Relaxed crystal structures

Ta3B2N (Cmmm), relaxed in r2SCAN:
{"group": "Cmmm", "cell": {"a": 3.106, "b": 13.527, "c": 3.192}, "sites": [["Ta", "2a", 0, 0, 0], ["N", "2c", 0.5, 0, 0.5], ["B", "4i", 0, 0.2145, 0], ["Ta", "4j", 0, 0.3458, 0.5]]}

BaSrC4 (Cmmm), relaxed in r2SCAN:
{"group": "Cmmm", "cell": {"a": 6.064, "b": 7.071, "c": 6.059}, "sites": [["Ba", "2a", 0, 0, 0], ["Sr", "2c", 0.5, 0, 0.5], ["C", "4i", 0, 0.4114, 0], ["C", "4j", 0, 0.089, 0.5]]}

GdYC4 (Cmmm), relaxed in r2SCAN:
{"group": "Cmmm", "cell": {"a": 5.25, "b": 6.233, "c": 5.249}, "sites": [["Gd", "2a", 0, 0, 0], ["Y", "2c", 0.5, 0, 0.5], ["C", "4i", 0, 0.3963, 0], ["C", "4j", 0, 0.104, 0.5]]}

TlCl (Cmmm), relaxed in r2SCAN:
{"group": "Cmmm", "cell": {"a": 4.921, "b": 18.374, "c": 4.169}, "sites": [["Tl", "2a", 0, 0, 0], ["Cl", "2c", 0.5, 0, 0.5], ["Cl", "4i", 0, 0.1708, 0], ["Tl", "4j", 0, 0.3267, 0.5]]}

KTl2Cl3 (Cmmm), relaxed in r2SCAN:
{"group": "Cmmm", "cell": {"a": 4.736, "b": 18.432, "c": 4.267}, "sites": [["K", "2a", 0, 0, 0], ["Cl", "2c", 0.5, 0, 0.5], ["Cl", "4i", 0, 0.1654, 0], ["Tl", "4j", 0, 0.3277, 0.5]]}

NaTl2Cl3 (Cmmm), relaxed in r2SCAN:
{"group": "Cmmm", "cell": {"a": 4.507, "b": 17.939, "c": 4.271}, "sites": [["Na", "2a", 0, 0, 0], ["Cl", "2c", 0.5, 0, 0.5], ["Cl", "4i", 0, 0.1497, 0], ["Tl", "4j", 0, 0.3301, 0.5]]}

Tl2AgBrCl2 (Cmmm), relaxed in r2SCAN:
{"group": "Cmmm", "cell": {"a": 4.528, "b": 17.984, "c": 4.282}, "sites": [["Ag", "2a", 0, 0, 0], ["Br", "2c", 0.5, 0, 0.5], ["Cl", "4i", 0, 0.1434, 0], ["Tl", "4j", 0, 0.3299, 0.5]]}

Tl2CuBrCl2 (Cmmm), relaxed in r2SCAN:
{"group": "Cmmm", "cell": {"a": 4.533, "b": 17.45, "c": 4.302}, "sites": [["Cu", "2a", 0, 0, 0], ["Br", "2c", 0.5, 0, 0.5], ["Cl", "4i", 0, 0.1273, 0], ["Tl", "4j", 0, 0.3329, 0.5]]}

Tl2AgICl2 (Cmmm), relaxed in r2SCAN:
{"group": "Cmmm", "cell": {"a": 4.501, "b": 18.708, "c": 4.311}, "sites": [["Ag", "2a", 0, 0, 0], ["I", "2c", 0.5, 0, 0.5], ["Cl", "4i", 0, 0.1471, 0], ["Tl", "4j", 0, 0.3247, 0.5]]}

Tl2AgBrCl2 (I4/mmm), relaxed in r2SCAN:
{"group": "I4/mmm", "cell": {"a": 4.402, "c": 18.611}, "sites": [["Ag", "2a", 0, 0, 0], ["Br", "2b", 0, 0, 0.5], ["Cl", "4e", 0, 0, 0.1389], ["Tl", "4e", 0, 0, 0.3339]]}

Tl2AgBrCl2 (Pnma), relaxed in r2SCAN:
{"group": "Pnma", "cell": {"a": 12.559, "b": 4.447, "c": 13.022}, "sites": [["Ag", "4c", 0.2636, 0.25, 0.2012], ["Tl", "4c", 0.1715, 0.25, 0.5019], ["Tl", "4c", 0.5095, 0.25, 0.6703], ["Cl", "4c", 0.1225, 0.25, 0.0563], ["Cl", "4c", 0.4551, 0.25, 0.1334], ["Br", "4c", 0.2847, 0.25, 0.809]]}

Tl2AgBrCl2 (Pnma), relaxed in r2SCAN:
{"group": "Pnma", "cell": {"a": 12.563, "b": 4.374, "c": 13.232}, "sites": [["Ag", "4c", 0.2613, 0.25, 0.2113], ["Tl", "4c", 0.1713, 0.25, 0.4913], ["Tl", "4c", 0.51, 0.25, 0.6833], ["Br", "4c", 0.1267, 0.25, 0.0523], ["Cl", "4c", 0.4501, 0.25, 0.1349], ["Cl", "4c", 0.2841, 0.25, 0.8069]]}

Tl2AgBrCl2 (P1), relaxed in r2SCAN:
{"group": "P1", "cell": {"a": 8.369, "b": 8.37, "c": 8.369, "alpha": 70.47, "beta": 70.44, "gamma": 70.45}, "sites": [["Tl", "1a", 0, 0, 0], ["Tl", "1a", 0.1107, 0.7686, 0.6674], ["Tl", "1a", 0.2198, 0.3426, 0.4525], ["Tl", "1a", 0.4413, 0.2267, 0.8858], ["Tl", "1a", 0.6734, 0.5573, 0.7783], ["Tl", "1a", 0.8877, 0.4513, 0.2219], ["Ag", "1a", 0.3971, 0.7128, 0.1678], ["Ag", "1a", 0.5593, 0.8844, 0.3343], ["Ag", "1a", 0.7357, 0.0498, 0.5014], ["Br", "1a", 0.2181, 0.034, 0.2523], ["Br", "1a", 0.4097, 0.9709, 0.6729], ["Br", "1a", 0.6375, 0.228, 0.1902], ["Cl", "1a", 0.0538, 0.389, 0.839], ["Cl", "1a", 0.253, 0.589, 0.0351], ["Cl", "1a", 0.4678, 0.5585, 0.483], ["Cl", "1a", 0.7007, 0.8001, 0.0087], ["Cl", "1a", 0.8569, 0.1901, 0.6395], ["Cl", "1a", 0.8844, 0.7412, 0.4235]]}
